Relaxed structures from a DFT study of Y on Ga's site at the intrinsic stacking fault on (111) in GaN (F-43m)

They can include metastable forms and reference structures, such as a clean host or a free molecule. Learned potentials proposed many of the starting structures, and made any amorphous part.

A guest at one site (Ga95N96Y), relaxed in r2SCAN:
192
Lattice="9.543 -5.5097 0 0 11.0193 0 0 0 20.7713" pbc="T T T"
Ga 4.773 -2.755 -0.001
Ga 7.956 -2.757 0.005
Ga 0 0 0.005
Ga 3.181 0 0.005
Ga 6.363 -0.001 -0.001
Ga 1.591 2.755 0.005
Ga 4.769 2.753 0.005
Ga 7.952 2.754 -0.001
Ga 0.001 5.511 -0.001
Ga 3.181 5.511 -0.001
Ga 6.361 5.509 -0.001
Ga 1.591 8.268 0.005
N 4.771 -2.755 1.945
N 6.362 0 1.945
N 7.953 2.755 1.945
N 0 5.509 1.945
N 3.182 5.509 1.945
N 6.363 5.51 1.945
N 7.956 -2.757 1.952
N 0.001 0 1.953
N 3.181 0 1.953
N 1.591 2.754 1.953
N 4.768 2.753 1.952
N 1.591 8.268 1.952
Ga 6.361 -3.672 2.59
Ga 1.591 -0.915 2.602
Ga 4.773 -0.919 2.592
Ga 7.952 -0.918 2.59
Ga 0.004 1.835 2.602
Ga 3.178 1.835 2.602
Ga 6.363 1.837 2.59
Ga 1.591 4.593 2.592
Ga 4.773 4.592 2.59
Ga 7.952 4.591 2.592
Ga 0.001 7.345 2.59
Ga 3.181 7.345 2.59
N 6.358 -3.669 4.534
N 4.772 -0.918 4.539
N 7.947 -0.916 4.534
N 6.367 1.84 4.534
N 1.591 4.591 4.539
N 4.777 4.593 4.534
N 7.953 4.591 4.539
N 0.001 7.34 4.534
N 3.18 7.34 4.534
N 1.591 -0.913 4.554
N 0.005 1.834 4.554
N 3.177 1.834 4.554
Ga 6.361 -1.836 5.188
Ga 9.536 -1.831 5.177
Ga 1.591 0.918 5.221
Ga 4.781 0.921 5.177
Ga 7.953 0.918 5.184
Ga 3.188 3.679 5.177
Ga 6.364 3.674 5.188
Ga 9.542 3.664 5.177
Ga 1.591 6.426 5.188
Ga 4.772 6.428 5.184
Ga 7.944 6.431 5.177
Ga 3.183 9.174 5.177
N 6.363 -1.837 7.138
N 9.526 -1.82 7.118
N 4.795 0.925 7.118
N 7.953 0.918 7.128
N 9.538 3.65 7.118
N 3.199 3.689 7.118
N 6.362 3.673 7.138
N 1.591 6.428 7.138
N 4.772 6.428 7.128
N 7.93 6.435 7.118
N 3.186 9.159 7.118
N 1.591 0.918 7.205
Ga 7.954 -2.756 7.785
Ga 3.236 -0.032 7.752
Ga 6.373 -0.003 7.787
Ga 9.54 0.011 7.787
Ga 7.945 2.746 7.787
Ga 1.591 2.818 7.752
Ga 4.77 2.754 7.785
Ga 3.185 5.52 7.787
Ga 6.351 5.507 7.787
Ga 9.488 5.478 7.752
Ga 1.591 8.266 7.785
Ga 4.78 8.256 7.787
N 7.969 -2.764 9.739
N 3.385 -0.118 9.66
N 6.409 -0.016 9.734
N 9.534 0.048 9.734
N 4.756 2.746 9.739
N 7.916 2.723 9.734
N 1.591 2.99 9.66
N 9.339 5.392 9.66
N 6.316 5.493 9.734
N 3.19 5.558 9.734
N 4.809 8.232 9.734
N 1.591 8.283 9.739
Y 1.591 0.918 10.333
Ga 6.375 -1.844 10.383
Ga 9.528 -1.771 10.382
Ga 4.836 0.898 10.382
Ga 7.953 0.918 10.398
Ga 9.494 3.627 10.382
Ga 3.196 3.738 10.382
Ga 6.35 3.666 10.383
Ga 1.591 6.442 10.383
Ga 4.772 6.428 10.398
Ga 7.889 6.408 10.382
Ga 3.23 9.137 10.382
N 3.187 -1.837 12.337
N 6.366 -1.839 12.335
N 4.774 0.913 12.337
N 7.953 0.918 12.346
N 0.003 3.678 12.337
N 3.178 3.678 12.337
N 6.359 3.671 12.335
N 9.538 3.673 12.337
N 1.591 6.432 12.335
N 4.772 6.428 12.346
N 7.95 6.423 12.337
N 1.591 0.918 12.526
Ga 4.778 -2.756 12.989
Ga 7.956 -2.757 12.98
Ga 3.198 -0.01 13.035
Ga 6.366 -0.005 12.989
Ga 1.591 2.774 13.035
Ga 4.768 2.753 12.98
Ga 7.947 2.754 12.989
Ga 0.003 5.515 12.989
Ga 3.179 5.515 12.989
Ga 6.359 5.505 12.989
Ga 9.526 5.5 13.035
Ga 1.591 8.269 12.98
N 4.777 -2.756 14.938
N 7.957 -2.757 14.932
N 6.366 -0.004 14.938
N 4.768 2.752 14.932
N 7.947 2.754 14.938
N 0.002 5.514 14.938
N 3.179 5.514 14.938
N 6.359 5.505 14.938
N 1.591 8.269 14.932
N 3.198 -0.01 14.975
N 1.591 2.774 14.975
N 9.526 5.5 14.975
Ga 6.366 -3.677 15.581
Ga 1.591 -0.918 15.595
Ga 4.785 -0.926 15.601
Ga 7.958 -0.92 15.581
Ga 0 1.836 15.595
Ga 3.181 1.836 15.595
Ga 6.358 1.833 15.581
Ga 1.591 4.606 15.601
Ga 4.767 4.589 15.581
Ga 7.94 4.584 15.602
Ga -0.001 7.351 15.581
Ga 3.182 7.351 15.581
N 6.365 -3.675 17.53
N 1.591 -0.919 17.542
N 4.779 -0.922 17.545
N 7.956 -0.92 17.53
N -0.001 1.837 17.542
N 3.182 1.837 17.542
N 6.36 1.834 17.53
N 1.591 4.599 17.545
N 4.769 4.59 17.53
N 7.946 4.587 17.545
N 0 7.349 17.53
N 3.182 7.349 17.53
Ga 3.183 -1.836 18.183
Ga 6.369 -1.84 18.182
Ga 1.591 0.918 18.185
Ga 4.772 0.916 18.183
Ga 7.953 0.918 18.174
Ga 0.002 3.674 18.183
Ga 3.18 3.674 18.183
Ga 6.356 3.669 18.182
Ga 9.542 3.674 18.183
Ga 1.591 6.435 18.182
Ga 4.772 6.428 18.174
Ga 7.952 6.426 18.183
N 7.953 -4.592 20.13
N 3.182 -1.836 20.13
N 6.366 -1.839 20.129
N 1.591 0.918 20.132
N 4.772 0.917 20.13
N 7.953 0.918 20.122
N 0.001 3.673 20.13
N 3.18 3.673 20.13
N 6.358 3.671 20.129
N 1.591 6.433 20.129
N 4.772 6.428 20.122
N 0 9.183 20.13

A guest at one site (Ga95N96Y), relaxed in r2SCAN:
192
Lattice="9.543 -5.5097 0 0 11.0193 0 0 0 20.7713" pbc="T T T"
Ga 6.362 0 0.002
Ga 3.181 5.51 0.002
N 7.952 -2.757 1.941
N 4.76 -2.748 1.937
N 0 0 1.942
N 3.18 0.002 1.941
N 1.592 2.753 1.941
N 4.784 2.762 1.937
N 7.955 2.755 1.941
N 0 5.495 1.937
N 6.364 5.512 1.941
N 1.589 8.264 1.941
N 6.362 0 1.951
N 3.181 5.51 1.951
Ga 6.349 -3.666 2.57
Ga 1.59 -0.918 2.587
Ga 4.767 -0.915 2.593
Ga 7.952 -0.924 2.593
Ga 0 1.836 2.587
Ga 3.194 1.844 2.57
Ga 6.368 1.839 2.593
Ga 1.592 4.585 2.593
Ga 4.777 4.595 2.593
Ga 7.953 4.592 2.587
Ga 0 7.331 2.57
Ga 3.176 7.349 2.593
N 6.329 -3.654 4.505
N 1.586 -0.916 4.538
N 4.761 -0.91 4.543
N 7.951 -0.932 4.543
N 0 1.831 4.538
N 6.375 1.841 4.543
N 3.214 1.855 4.505
N 1.593 4.578 4.543
N 4.782 4.6 4.543
N 7.958 4.594 4.538
N 0 7.308 4.505
N 3.168 7.351 4.543
Ga 7.911 -4.567 5.144
Ga 1.633 0.943 5.144
Ga 0 9.134 5.144
Ga 3.173 -1.832 5.194
Ga 6.348 -1.832 5.186
Ga 4.783 0.928 5.186
Ga 7.956 0.903 5.186
Ga 0 3.663 5.194
Ga 3.196 3.678 5.186
Ga 6.371 3.678 5.194
Ga 1.588 6.413 5.186
Ga 4.761 6.438 5.186
N 7.77 -4.486 7.061
N 3.167 -1.828 7.149
N 6.326 -1.81 7.136
N 4.814 0.937 7.136
N 7.948 0.873 7.136
N 1.774 1.024 7.061
N 0 3.656 7.149
N 3.218 3.7 7.136
N 6.377 3.681 7.149
N 1.596 6.382 7.136
N 4.73 6.446 7.136
N 0 8.971 7.061
Ga 4.758 -2.747 7.793
Ga 7.905 -2.715 7.783
Y 0.001 0 7.8
Ga 3.24 0.021 7.783
Ga 6.362 0 7.797
Ga 7.942 2.693 7.783
Ga 1.639 2.795 7.783
Ga 4.786 2.763 7.793
Ga 0 5.494 7.793
Ga 3.181 5.509 7.797
Ga 6.304 5.531 7.783
Ga 1.602 8.203 7.783
N 4.769 -2.753 9.744
N 7.949 -2.757 9.742
N 3.182 0.004 9.741
N 6.362 0 9.746
N 1.595 2.753 9.741
N 4.775 2.756 9.744
N 7.957 2.752 9.742
N 0 5.506 9.744
N 3.181 5.509 9.746
N 6.362 5.514 9.742
N 1.587 8.262 9.742
N 0 0 9.978
Ga 3.177 -1.834 10.389
Ga 6.359 -1.835 10.394
Ga 4.775 0.92 10.394
Ga 7.953 0.914 10.394
Ga 0 3.668 10.389
Ga 3.185 3.675 10.394
Ga 6.366 3.675 10.389
Ga 1.591 6.423 10.394
Ga 4.768 6.43 10.394
Ga 7.928 -4.577 10.454
Ga 1.615 0.932 10.454
Ga 0 9.154 10.454
N 3.179 -1.835 12.341
N 6.36 -1.835 12.342
N 4.774 0.919 12.342
N 7.952 0.915 12.342
N 0 3.67 12.341
N 3.183 3.675 12.342
N 6.365 3.674 12.341
N 1.592 6.425 12.342
N 4.769 6.429 12.342
N 7.934 -4.58 12.387
N 1.61 0.929 12.387
N 0 9.16 12.387
Ga 4.771 -2.754 12.985
Ga 7.95 -2.745 13.003
Ga 0 0 12.981
Ga 3.192 -0.002 13.003
Ga 6.362 0 12.987
Ga 7.946 2.747 13.003
Ga 1.594 2.765 13.003
Ga 4.773 2.755 12.985
Ga 0 5.508 12.985
Ga 3.181 5.509 12.987
Ga 6.352 5.507 13.002
Ga 1.598 8.256 13.003
N 4.773 -2.756 14.934
N 7.953 -2.749 14.946
N 0 0 14.936
N 3.186 -0.003 14.946
N 6.362 0 14.935
N 1.591 2.76 14.946
N 4.77 2.754 14.934
N 7.948 2.752 14.946
N 0 5.511 14.934
N 3.181 5.51 14.935
N 6.357 5.507 14.946
N 1.596 8.261 14.946
Ga 6.363 -3.673 15.585
Ga 1.59 -0.918 15.583
Ga 4.776 -0.921 15.586
Ga 7.953 -0.914 15.586
Ga 0 1.835 15.583
Ga 3.181 1.836 15.585
Ga 6.358 1.835 15.586
Ga 1.59 4.596 15.586
Ga 4.768 4.589 15.586
Ga 7.954 4.592 15.583
Ga 0 7.346 15.585
Ga 3.185 7.344 15.586
N 6.362 -3.673 17.532
N 1.59 -0.918 17.53
N 4.774 -0.919 17.532
N 7.953 -0.916 17.532
N 0 1.836 17.53
N 3.182 1.837 17.532
N 6.361 1.835 17.532
N 1.591 4.593 17.532
N 4.77 4.59 17.532
N 7.953 4.592 17.53
N 0 7.346 17.532
N 3.183 7.345 17.532
Ga 7.953 -4.592 18.175
Ga 3.181 -1.836 18.173
Ga 6.363 -1.836 18.178
Ga 1.591 0.918 18.175
Ga 4.772 0.917 18.178
Ga 7.952 0.919 18.178
Ga 0 3.672 18.173
Ga 3.18 3.673 18.178
Ga 6.363 3.673 18.173
Ga 1.592 6.429 18.178
Ga 4.772 6.427 18.178
Ga 0 9.183 18.175
N 7.953 -4.592 20.121
N 3.179 -1.835 20.118
N 6.362 -1.836 20.125
N 1.591 0.918 20.121
N 4.773 0.918 20.125
N 7.953 0.917 20.125
N 0 3.67 20.118
N 3.182 3.674 20.125
N 6.365 3.674 20.118
N 1.591 6.427 20.125
N 4.771 6.428 20.125
N 0 9.183 20.121
Ga 4.767 -2.752 20.764
Ga 7.953 -2.755 20.765
Ga 0 0 20.766
Ga 3.181 0 20.765
Ga 1.59 2.754 20.765
Ga 4.777 2.757 20.764
Ga 7.953 2.755 20.765
Ga 0 5.504 20.764
Ga 6.363 5.509 20.765
Ga 1.591 8.265 20.765

A guest at one site (Ga95N96Y), relaxed in r2SCAN:
192
Lattice="9.543 -5.5097 0 0 11.0193 0 0 0 20.7713" pbc="T T T"
Ga 4.779 -2.759 0.008
Ga 7.955 -2.754 0.009
Ga 0.001 0 0.011
Ga 3.182 -0.002 0.009
Ga 6.363 0 0
Ga 1.59 2.756 0.009
Ga 4.765 2.751 0.008
Ga 7.951 2.755 0.009
Ga 0.001 5.517 0.008
Ga 3.182 5.509 0
Ga 6.362 5.508 0.009
Ga 1.593 8.265 0.009
N 6.363 0 1.947
N 3.182 5.509 1.947
N 4.777 -2.758 1.955
N 7.954 -2.755 1.956
N 0.001 0 1.958
N 3.181 -0.001 1.956
N 1.59 2.755 1.956
N 4.768 2.752 1.955
N 7.952 2.755 1.956
N 0.001 5.515 1.955
N 6.363 5.508 1.956
N 1.592 8.265 1.956
Ga 6.366 -3.675 2.603
Ga 1.591 -0.918 2.603
Ga 4.774 -0.919 2.595
Ga 7.953 -0.917 2.595
Ga 0.001 1.836 2.603
Ga 3.178 1.834 2.603
Ga 6.361 1.835 2.595
Ga 1.591 4.593 2.595
Ga 4.771 4.59 2.595
Ga 7.953 4.591 2.603
Ga 0.001 7.35 2.603
Ga 3.183 7.345 2.595
N 4.773 -0.918 4.541
N 7.952 -0.918 4.541
N 6.362 1.835 4.541
N 1.592 4.592 4.541
N 4.771 4.592 4.541
N 3.182 7.345 4.541
N 6.366 -3.676 4.551
N 1.59 -0.918 4.551
N 0.001 1.836 4.551
N 3.178 1.834 4.551
N 7.954 4.592 4.551
N 0.001 7.35 4.55
Ga 7.956 -4.593 5.201
Ga 3.184 -1.838 5.185
Ga 6.362 -1.836 5.187
Ga 1.588 0.916 5.201
Ga 4.773 0.918 5.187
Ga 7.953 0.917 5.187
Ga 0.001 3.676 5.185
Ga 3.182 3.673 5.187
Ga 6.36 3.671 5.185
Ga 1.591 6.427 5.187
Ga 4.771 6.428 5.187
Ga 0.001 9.186 5.201
N 3.186 -1.839 7.13
N 6.36 -1.835 7.132
N 4.775 0.92 7.132
N 7.953 0.915 7.132
N 0.001 3.678 7.13
N 3.185 3.675 7.132
N 6.358 3.67 7.13
N 1.591 6.424 7.132
N 4.769 6.429 7.132
N 7.957 -4.594 7.154
N 1.588 0.916 7.154
N 0.001 9.186 7.154
Ga 4.774 -2.756 7.786
Ga 7.953 -2.744 7.775
Ga 0.001 0 7.821
Ga 3.191 -0.005 7.775
Ga 6.363 0 7.783
Ga 7.944 2.749 7.775
Ga 1.592 2.765 7.775
Ga 4.77 2.754 7.786
Ga 0.001 5.512 7.786
Ga 3.182 5.509 7.783
Ga 6.353 5.505 7.775
Ga 1.6 8.259 7.775
N 4.774 -2.756 9.734
N 7.949 -2.731 9.714
N 3.205 -0.009 9.714
N 6.363 0 9.726
N 7.934 2.739 9.714
N 1.595 2.779 9.714
N 4.77 2.754 9.734
N 0.001 5.511 9.734
N 3.182 5.509 9.726
N 6.34 5.501 9.714
N 1.61 8.249 9.714
N 0.001 0 9.802
Ga 7.898 -4.56 10.345
Ga 1.646 0.95 10.345
Ga 0.001 9.119 10.345
Ga 3.182 -1.837 10.377
Ga 6.356 -1.829 10.381
Ga 4.782 0.92 10.381
Ga 7.949 0.908 10.381
Ga 0.001 3.674 10.377
Ga 3.188 3.681 10.381
Ga 6.362 3.672 10.377
Ga 1.595 6.418 10.381
Ga 4.762 6.429 10.381
N 7.75 -4.474 12.255
N 3.17 -1.83 12.33
N 6.328 -1.806 12.329
N 4.817 0.932 12.329
N 7.943 0.872 12.329
N 1.795 1.036 12.255
N 0.001 3.659 12.33
N 3.216 3.704 12.329
N 6.374 3.68 12.33
N 1.601 6.382 12.329
N 4.728 6.442 12.329
N 0.001 8.947 12.255
Y 0.001 0 12.928
Ga 4.762 -2.75 12.976
Ga 7.909 -2.707 12.974
Ga 3.245 0.013 12.974
Ga 6.363 0 12.991
Ga 7.933 2.693 12.974
Ga 1.635 2.803 12.975
Ga 4.782 2.76 12.976
Ga 0.001 5.498 12.976
Ga 3.182 5.509 12.991
Ga 6.299 5.523 12.974
Ga 1.611 8.202 12.974
N 4.774 -2.756 14.93
N 7.955 -2.752 14.932
N 3.184 -0.004 14.932
N 6.363 0 14.941
N 1.589 2.758 14.932
N 4.771 2.754 14.93
N 7.949 2.755 14.932
N 0.001 5.511 14.93
N 3.182 5.509 14.941
N 6.361 5.506 14.932
N 1.595 8.264 14.932
N 0.001 0 15.128
Ga 6.365 -3.675 15.579
Ga 1.608 -0.928 15.633
Ga 4.775 -0.922 15.586
Ga 7.955 -0.915 15.586
Ga 3.179 1.835 15.579
Ga 6.358 1.836 15.586
Ga 0.001 1.855 15.633
Ga 1.589 4.595 15.586
Ga 4.77 4.587 15.586
Ga 7.937 4.582 15.633
Ga 0.001 7.348 15.579
Ga 3.186 7.346 15.586
N 6.366 -3.675 17.53
N 4.775 -0.923 17.535
N 7.955 -0.914 17.535
N 3.178 1.834 17.53
N 6.358 1.836 17.535
N 1.589 4.596 17.535
N 4.769 4.587 17.535
N 0.001 7.35 17.53
N 3.187 7.345 17.535
N 1.609 -0.929 17.573
N 0.001 1.856 17.573
N 7.936 4.581 17.573
Ga 7.953 -4.592 18.192
Ga 3.195 -1.844 18.199
Ga 6.367 -1.838 18.179
Ga 1.591 0.918 18.192
Ga 4.768 0.915 18.179
Ga 7.952 0.923 18.179
Ga 0.001 3.688 18.199
Ga 3.177 3.671 18.179
Ga 6.349 3.665 18.199
Ga 1.592 6.433 18.179
Ga 4.776 6.424 18.179
Ga 0.001 9.183 18.192
N 7.952 -4.591 20.139
N 3.189 -1.841 20.143
N 6.366 -1.838 20.128
N 1.592 0.918 20.139
N 4.769 0.916 20.128
N 7.953 0.921 20.128
N 0.001 3.681 20.143
N 3.179 3.672 20.128
N 6.355 3.669 20.143
N 1.591 6.431 20.128
N 4.775 6.426 20.128
N 0.001 9.182 20.139

A guest at one site (Ga95N96Y), relaxed in r2SCAN:
192
Lattice="9.543 -5.5097 0 0 11.0193 0 0 0 20.7713" pbc="T T T"
N 7.92 -2.735 1.908
N 0.005 0.003 1.942
N 3.176 0.003 1.942
N 6.352 0.009 1.945
N 9.54 -0.012 1.945
N 1.591 2.75 1.942
N 4.805 2.774 1.908
N 7.965 2.76 1.945
N 3.184 5.497 1.945
N 6.372 5.519 1.945
N 1.591 8.227 1.908
N 4.759 8.269 1.945
Ga 9.501 -3.648 2.548
Ga 3.224 1.862 2.548
Ga 1.591 10.053 2.548
Ga 6.351 -3.663 2.589
Ga 4.764 -0.913 2.595
Ga 7.939 -0.913 2.589
Ga 6.373 1.847 2.589
Ga 1.591 4.583 2.595
Ga 4.786 4.597 2.589
Ga 7.96 4.596 2.595
Ga 0.003 7.333 2.589
Ga 3.178 7.333 2.589
N 9.361 -3.567 4.466
N 4.761 -0.911 4.548
N 7.918 -0.891 4.54
N 9.538 1.794 4.54
N 3.364 1.942 4.465
N 6.402 1.854 4.54
N 1.591 4.579 4.548
N 4.806 4.618 4.54
N 7.964 4.598 4.548
N 3.187 7.304 4.54
N 6.322 7.364 4.54
N 1.591 9.891 4.466
Ga 6.351 -1.83 5.195
Ga 9.5 -1.793 5.185
Y 1.591 0.919 5.204
Ga 4.83 0.935 5.185
Ga 7.953 0.919 5.199
Ga 9.528 3.615 5.185
Ga 3.224 3.716 5.185
Ga 6.373 3.68 5.195
Ga 1.591 6.416 5.195
Ga 4.772 6.429 5.199
Ga 7.894 6.444 5.185
Ga 3.197 9.125 5.185
N 7.953 -4.593 7.145
N 3.182 -1.835 7.145
N 6.363 -1.836 7.147
N 4.771 0.917 7.145
N 7.953 0.919 7.15
N 0.002 3.674 7.145
N 3.179 3.674 7.145
N 6.361 3.673 7.147
N 9.542 3.675 7.145
N 1.591 6.429 7.147
N 4.772 6.429 7.15
N 1.591 0.919 7.388
Ga 4.774 -2.756 7.8
Ga 7.954 -2.755 7.799
Ga 6.364 0 7.8
Ga 4.77 2.754 7.799
Ga 7.951 2.754 7.8
Ga 0 5.513 7.8
Ga 3.181 5.513 7.8
Ga 6.36 5.509 7.8
Ga 1.591 8.267 7.799
Ga 3.205 -0.013 7.859
Ga 1.591 2.783 7.859
Ga 9.519 5.496 7.859
N 4.773 -2.756 9.747
N 7.954 -2.755 9.748
N 6.364 0 9.747
N 4.771 2.755 9.748
N 7.951 2.754 9.747
N -0.001 5.512 9.747
N 3.182 5.512 9.747
N 6.36 5.51 9.747
N 1.591 8.266 9.748
N 3.201 -0.011 9.793
N 1.591 2.778 9.793
N 9.523 5.499 9.793
Ga 6.362 -1.836 10.394
Ga 9.535 -1.828 10.41
Ga 1.591 0.919 10.386
Ga 4.783 0.922 10.41
Ga 7.953 0.919 10.393
Ga 3.189 3.682 10.41
Ga 6.362 3.674 10.394
Ga 9.54 3.663 10.41
Ga 1.591 6.428 10.394
Ga 4.772 6.429 10.393
Ga 7.942 6.431 10.41
Ga 3.184 9.172 10.41
N 6.361 -1.835 12.341
N 1.591 0.919 12.339
N 7.953 0.919 12.34
N 6.363 3.674 12.341
N 1.591 6.427 12.341
N 4.772 6.428 12.34
N 7.948 -4.588 12.352
N 9.538 -1.833 12.352
N 4.776 0.922 12.352
N 3.186 3.676 12.352
N 0.001 9.178 12.352
N 3.181 9.178 12.352
Ga 4.773 -2.756 12.988
Ga 7.949 -2.752 12.993
Ga 0.001 0.001 12.982
Ga 3.18 0.001 12.982
Ga 6.364 0 12.988
Ga 1.591 2.754 12.982
Ga 4.775 2.757 12.993
Ga 7.951 2.754 12.988
Ga -0.001 5.512 12.988
Ga 3.182 5.512 12.988
Ga 6.36 5.51 12.988
Ga 1.591 8.261 12.993
N 4.773 -2.755 14.935
N 7.951 -2.753 14.938
N 0.001 0.001 14.93
N 3.181 0.001 14.93
N 6.363 0 14.935
N 1.591 2.755 14.93
N 4.773 2.756 14.938
N 7.952 2.754 14.935
N 0 5.512 14.935
N 3.182 5.512 14.935
N 6.361 5.51 14.935
N 1.591 8.263 14.938
Ga 6.362 -3.673 15.581
Ga 1.591 -0.917 15.577
Ga 4.771 -0.917 15.575
Ga 7.953 -0.917 15.581
Ga 0.001 1.837 15.577
Ga 3.18 1.837 15.577
Ga 6.363 1.836 15.581
Ga 1.591 4.591 15.575
Ga 4.771 4.593 15.581
Ga 7.954 4.593 15.575
Ga -0.001 7.347 15.581
Ga 3.182 7.347 15.581
N 6.361 -3.672 17.528
N 1.591 -0.917 17.524
N 4.769 -0.916 17.52
N 7.952 -0.917 17.528
N 0.001 1.837 17.524
N 3.181 1.837 17.524
N 6.363 1.837 17.528
N 1.591 4.589 17.52
N 4.772 4.593 17.528
N 7.955 4.594 17.52
N 0 7.346 17.528
N 3.182 7.346 17.528
Ga 7.953 -4.591 18.168
Ga 3.181 -1.835 18.168
Ga 6.357 -1.833 18.167
Ga 1.591 0.919 18.169
Ga 4.771 0.919 18.168
Ga 7.953 0.919 18.176
Ga 0.001 3.673 18.168
Ga 3.181 3.673 18.168
Ga 6.367 3.677 18.167
Ga 1.591 6.423 18.167
Ga 4.772 6.429 18.176
Ga 0 9.184 18.168
N 7.954 -4.589 20.115
N 3.179 -1.836 20.115
N 6.35 -1.829 20.111
N 1.591 0.919 20.116
N 4.77 0.921 20.115
N 7.953 0.919 20.125
N -0.001 3.672 20.115
N 3.182 3.672 20.115
N 6.374 3.681 20.111
N 1.591 6.414 20.111
N 4.772 6.429 20.125
N 0.003 9.184 20.115
Ga 7.94 -2.747 20.744
Ga 4.785 2.763 20.744
Ga 1.591 8.25 20.744
Ga 4.766 -2.752 20.767
Ga 0.001 0.001 20.761
Ga 3.181 0.001 20.761
Ga 6.357 0.004 20.767
Ga 1.591 2.755 20.761
Ga 7.958 2.758 20.767
Ga -0.001 5.504 20.767
Ga 3.182 5.504 20.767
Ga 6.367 5.514 20.767
